Relaxed structures from a DFT study of cyclo[CH2CH2CH2CHCH] adsorbed on Si-terminated TiSi(210) (axes b < c < a)

They can include metastable forms and reference structures, such as a clean host or a free molecule. Learned potentials proposed many of the starting structures, and made any amorphous part.

A slab (C5H8Si32Ti32), relaxed in rev-vdW-DF2 with the first 36 atoms held:
77
Lattice="10.9641 0 0 -4.5495 8.8918 0 0 0 25" pbc="T T F"
Si -0.157 1.901 6
Si 4.657 3.206 6
Si -2.432 6.347 6
Si 2.382 7.652 6
Ti 2.087 3.151 6.142
Ti 6.984 4.295 6.142
Ti -0.188 7.597 6.142
Ti 4.709 8.741 6.142
Ti 1.447 0.019 6.636
Ti 6.344 1.162 6.636
Ti -0.828 4.465 6.636
Ti 4.069 5.608 6.636
Si 3.774 1.107 6.778
Si 8.588 2.413 6.778
Si 1.499 5.553 6.778
Si 6.313 6.859 6.778
Si 8.401 0.67 8.426
Si 2.251 1.975 8.426
Si 6.126 5.116 8.426
Si -0.024 6.421 8.426
Ti -0.319 1.92 8.568
Ti 4.578 3.064 8.568
Ti -2.594 6.366 8.568
Ti 2.303 7.51 8.568
Ti 7.73 3.234 9.062
Ti 1.663 4.377 9.062
Ti 5.455 7.68 9.062
Ti -0.612 8.823 9.062
Si 6.182 1.181 9.204
Si -0.907 4.322 9.204
Si 3.907 5.627 9.204
Si -3.182 8.768 9.204
Si -0.155 0.744 10.852
Si 3.72 3.885 10.852
Si -2.43 5.19 10.852
Si 1.445 8.331 10.852
Ti 8.227 0.699 11.037
Ti 2.172 1.823 11.036
Ti 5.958 5.14 11.047
Ti -0.103 6.271 11.038
Ti 5.324 2.003 11.498
Ti -0.746 3.142 11.502
Ti 3.043 6.449 11.504
Ti -3.027 7.588 11.513
Si 1.52 4.349 11.62
Si 5.342 7.588 11.627
Si -0.756 8.792 11.622
Si 7.629 3.127 11.675
Ti -0.215 0.638 13.347
Ti 3.59 3.925 13.348
Ti -2.495 5.096 13.353
Ti 1.307 8.363 13.351
Si 1.31 2.735 13.52
Si 6.176 3.925 13.534
Si -0.971 7.178 13.534
Si 3.894 8.381 13.504
Ti 2.926 0.83 13.757
Ti 0.669 5.284 13.757
Ti 5.591 6.357 13.766
Ti 7.861 1.903 13.932
Si 5.205 1.844 14.141
Si -0.922 3.223 14.148
Si 2.964 6.291 14.175
Si -3.217 7.638 14.196
H 9.555 1.272 16.323
H 1.468 8.542 16.297
H 7.73 3.123 16.4
C 8.506 1.098 16.559
C 7.547 2.063 16.599
H 3.74 7.803 16.581
H 5.361 1.905 16.867
C 6.481 0.023 17.231
C 3.455 8.7 17.154
C 6.309 1.551 17.3
H 1.457 8.383 18.067
H 3.902 8.588 18.161
H 6.336 1.907 18.349

A slab (C5H8Si32Ti32), relaxed in rev-vdW-DF2 with the first 36 atoms held:
77
Lattice="10.9641 0 0 -4.5495 8.8918 0 0 0 25" pbc="T T F"
Si -0.157 1.901 6
Si 4.657 3.206 6
Si -2.432 6.347 6
Si 2.382 7.652 6
Ti 2.087 3.151 6.142
Ti 6.984 4.295 6.142
Ti -0.188 7.597 6.142
Ti 4.709 8.741 6.142
Ti 1.447 0.019 6.636
Ti 6.344 1.162 6.636
Ti -0.828 4.465 6.636
Ti 4.069 5.608 6.636
Si 3.774 1.107 6.778
Si 8.588 2.413 6.778
Si 1.499 5.553 6.778
Si 6.313 6.859 6.778
Si 8.401 0.67 8.426
Si 2.251 1.975 8.426
Si 6.126 5.116 8.426
Si -0.024 6.421 8.426
Ti -0.319 1.92 8.568
Ti 4.578 3.064 8.568
Ti -2.594 6.366 8.568
Ti 2.303 7.51 8.568
Ti 7.73 3.234 9.062
Ti 1.663 4.377 9.062
Ti 5.455 7.68 9.062
Ti -0.612 8.823 9.062
Si 6.182 1.181 9.204
Si -0.907 4.322 9.204
Si 3.907 5.627 9.204
Si -3.182 8.768 9.204
Si -0.155 0.744 10.852
Si 3.72 3.885 10.852
Si -2.43 5.19 10.852
Si 1.445 8.331 10.852
Ti 8.232 0.694 11.036
Ti 2.174 1.816 11.038
Ti 5.956 5.14 11.035
Ti -0.102 6.271 11.048
Ti 5.323 2.002 11.498
Ti -0.746 3.138 11.506
Ti 3.042 6.441 11.513
Ti -3.018 7.59 11.503
Si 7.625 3.136 11.622
Si 1.522 4.34 11.625
Si 5.346 7.58 11.624
Si -0.758 8.805 11.669
Ti -0.211 0.618 13.346
Ti 3.601 3.906 13.35
Ti -2.475 5.063 13.35
Ti 1.327 8.341 13.353
Si 1.321 2.707 13.501
Si 6.191 3.911 13.521
Si -0.963 7.162 13.53
Si 3.908 8.354 13.53
Ti 7.883 1.898 13.758
Ti 0.67 5.263 13.765
Ti 5.587 6.335 13.759
Ti 2.946 0.827 13.926
Si 5.272 1.818 14.143
Si -0.92 3.172 14.183
Si 2.965 6.27 14.195
Si -3.221 7.585 14.154
H 1.033 0.816 16.259
H 3.751 3.607 16.307
H -1.152 8.638 16.43
C 1.941 1.358 16.524
H 1.35 3.471 16.5
C 3.179 0.803 16.614
H 5.151 1.741 16.933
C 1.923 2.749 17.103
C 3.418 3.098 17.231
C 4.127 1.735 17.336
H 1.428 2.704 18.093
H 3.638 3.771 18.071
H 4.196 1.404 18.39

A slab (C5H8Si32Ti32), relaxed in rev-vdW-DF2 with the first 36 atoms held:
77
Lattice="10.9641 0 0 -4.5495 8.8918 0 0 0 25" pbc="T T F"
Si -0.157 1.901 6
Si 4.657 3.206 6
Si -2.432 6.347 6
Si 2.382 7.652 6
Ti 2.087 3.151 6.142
Ti 6.984 4.295 6.142
Ti -0.188 7.597 6.142
Ti 4.709 8.741 6.142
Ti 1.447 0.019 6.636
Ti 6.344 1.162 6.636
Ti -0.828 4.465 6.636
Ti 4.069 5.608 6.636
Si 3.774 1.107 6.778
Si 8.588 2.413 6.778
Si 1.499 5.553 6.778
Si 6.313 6.859 6.778
Si 8.401 0.67 8.426
Si 2.251 1.975 8.426
Si 6.126 5.116 8.426
Si -0.024 6.421 8.426
Ti -0.319 1.92 8.568
Ti 4.578 3.064 8.568
Ti -2.594 6.366 8.568
Ti 2.303 7.51 8.568
Ti 7.73 3.234 9.062
Ti 1.663 4.377 9.062
Ti 5.455 7.68 9.062
Ti -0.612 8.823 9.062
Si 6.182 1.181 9.204
Si -0.907 4.322 9.204
Si 3.907 5.627 9.204
Si -3.182 8.768 9.204
Si -0.155 0.744 10.852
Si 3.72 3.885 10.852
Si -2.43 5.19 10.852
Si 1.445 8.331 10.852
Ti 8.227 0.7 11.038
Ti 2.172 1.823 11.036
Ti 5.958 5.139 11.047
Ti -0.102 6.27 11.037
Ti 5.324 2.001 11.505
Ti -0.744 3.143 11.497
Ti 3.042 6.449 11.507
Ti -3.027 7.588 11.512
Si 1.521 4.348 11.621
Si 5.343 7.587 11.626
Si -0.757 8.792 11.622
Si 7.63 3.126 11.671
Ti -0.211 0.64 13.349
Ti 1.309 8.365 13.347
Ti 3.589 3.928 13.35
Ti -2.494 5.093 13.353
Si 1.312 2.734 13.522
Si 6.177 3.922 13.53
Si -0.97 7.176 13.53
Si 3.899 8.379 13.499
Ti 2.926 0.827 13.76
Ti 0.669 5.284 13.759
Ti 5.591 6.356 13.765
Ti 7.876 1.904 13.924
Si -0.926 3.217 14.141
Si 5.199 1.847 14.157
Si 2.965 6.295 14.184
Si -3.216 7.633 14.194
H 6.771 0.344 16.258
H -0.347 0.971 16.314
H 7.248 2.894 16.435
C 7.735 0.777 16.526
H 4.581 7.975 16.498
C 7.988 2.109 16.619
H -1.077 3.188 16.936
C 4.315 8.856 17.104
C 10.007 0.989 17.236
C 9.296 2.352 17.34
H -0.282 0.784 18.078
H 3.993 8.473 18.092
H 9.065 2.6 18.394

A slab (C5H8Si32Ti32), relaxed in rev-vdW-DF2 with the first 36 atoms held:
77
Lattice="10.9641 0 0 -4.5495 8.8918 0 0 0 25" pbc="T T F"
Si -0.157 1.901 6
Si 4.657 3.206 6
Si -2.432 6.347 6
Si 2.382 7.652 6
Ti 2.087 3.151 6.142
Ti 6.984 4.295 6.142
Ti -0.188 7.597 6.142
Ti 4.709 8.741 6.142
Ti 1.447 0.019 6.636
Ti 6.344 1.162 6.636
Ti -0.828 4.465 6.636
Ti 4.069 5.608 6.636
Si 3.774 1.107 6.778
Si 8.588 2.413 6.778
Si 1.499 5.553 6.778
Si 6.313 6.859 6.778
Si 8.401 0.67 8.426
Si 2.251 1.975 8.426
Si 6.126 5.116 8.426
Si -0.024 6.421 8.426
Ti -0.319 1.92 8.568
Ti 4.578 3.064 8.568
Ti -2.594 6.366 8.568
Ti 2.303 7.51 8.568
Ti 7.73 3.234 9.062
Ti 1.663 4.377 9.062
Ti 5.455 7.68 9.062
Ti -0.612 8.823 9.062
Si 6.182 1.181 9.204
Si -0.907 4.322 9.204
Si 3.907 5.627 9.204
Si -3.182 8.768 9.204
Si -0.155 0.744 10.852
Si 3.72 3.885 10.852
Si -2.43 5.19 10.852
Si 1.445 8.331 10.852
Ti 8.23 0.693 11.035
Ti 2.173 1.824 11.048
Ti 5.957 5.139 11.037
Ti -0.101 6.263 11.038
Ti 5.318 1.995 11.515
Ti -0.741 3.143 11.496
Ti 3.046 6.447 11.502
Ti -3.02 7.585 11.502
Si 7.621 3.135 11.624
Si 5.35 7.581 11.621
Si -0.752 8.785 11.626
Si 1.516 4.358 11.673
Ti -0.202 0.619 13.347
Ti 1.323 8.35 13.347
Ti 3.604 3.893 13.353
Ti -2.488 5.065 13.351
Si 1.315 2.714 13.534
Si 6.184 3.907 13.534
Si -0.955 7.148 13.506
Si 3.916 8.356 13.519
Ti 2.946 0.817 13.766
Ti 7.865 1.889 13.757
Ti 5.609 6.344 13.757
Ti 0.662 5.262 13.934
Si -0.944 3.146 14.14
Si 3.005 6.264 14.149
Si 5.243 1.821 14.197
Si -3.198 7.62 14.174
H -2.245 5.104 16.293
H 1.154 6.999 16.328
H 1.568 4.433 16.403
C 0.604 4.912 16.599
C 0.393 6.255 16.561
H -1.499 7.374 16.579
H -0.815 3.241 16.865
C -1.673 5.257 17.228
C -0.945 6.613 17.153
C -0.542 4.215 17.299
H -2.384 5.188 18.062
H -0.774 7.04 18.161
H -0.241 4.027 18.347

A slab (C5H8Si32Ti32), relaxed in rev-vdW-DF2 with the first 36 atoms held:
77
Lattice="10.9641 0 0 -4.5495 8.8918 0 0 0 25" pbc="T T F"
Si -0.157 1.901 6
Si 4.657 3.206 6
Si -2.432 6.347 6
Si 2.382 7.652 6
Ti 2.087 3.151 6.142
Ti 6.984 4.295 6.142
Ti -0.188 7.597 6.142
Ti 4.709 8.741 6.142
Ti 1.447 0.019 6.636
Ti 6.344 1.162 6.636
Ti -0.828 4.465 6.636
Ti 4.069 5.608 6.636
Si 3.774 1.107 6.778
Si 8.588 2.413 6.778
Si 1.499 5.553 6.778
Si 6.313 6.859 6.778
Si 8.401 0.67 8.426
Si 2.251 1.975 8.426
Si 6.126 5.116 8.426
Si -0.024 6.421 8.426
Ti -0.319 1.92 8.568
Ti 4.578 3.064 8.568
Ti -2.594 6.366 8.568
Ti 2.303 7.51 8.568
Ti 7.73 3.234 9.062
Ti 1.663 4.377 9.062
Ti 5.455 7.68 9.062
Ti -0.612 8.823 9.062
Si 6.182 1.181 9.204
Si -0.907 4.322 9.204
Si 3.907 5.627 9.204
Si -3.182 8.768 9.204
Si -0.155 0.744 10.852
Si 3.72 3.885 10.852
Si -2.43 5.19 10.852
Si 1.445 8.331 10.852
Ti 8.228 0.698 11.037
Ti 2.174 1.822 11.046
Ti 5.959 5.139 11.04
Ti -0.095 6.265 11.014
Ti 5.318 2.004 11.514
Ti -0.744 3.144 11.509
Ti 3.028 6.447 11.501
Ti -3.023 7.59 11.502
Si 7.621 3.135 11.628
Si 5.344 7.579 11.623
Si -0.746 8.795 11.616
Si 1.515 4.344 11.659
Ti -2.485 5.06 13.346
Ti -0.189 0.631 13.352
Ti 3.61 3.874 13.354
Si -0.984 7.16 13.418
Ti 1.327 8.322 13.383
Si 1.318 2.727 13.547
Si 6.189 3.905 13.538
Si 3.934 8.377 13.506
Ti 2.95 0.824 13.759
Ti 7.886 1.905 13.771
Ti 5.641 6.351 13.756
Ti 0.717 5.303 13.934
Si 3.066 6.233 14.112
Si 5.254 1.813 14.193
Si -0.927 3.174 14.192
Si -3.18 7.628 14.191
H 1.278 7.897 15.493
C 1.656 6.844 15.631
C 0.613 5.85 16.015
H -0.406 6.247 16.107
H 3.211 4.717 16.643
H 3.697 7.152 16.551
C 2.682 6.811 16.807
H 0.956 3.929 17.065
C 1.121 5.011 17.191
C 2.613 5.367 17.306
H 2.285 7.497 17.577
H 0.588 5.311 18.112
H 3.009 5.255 18.325
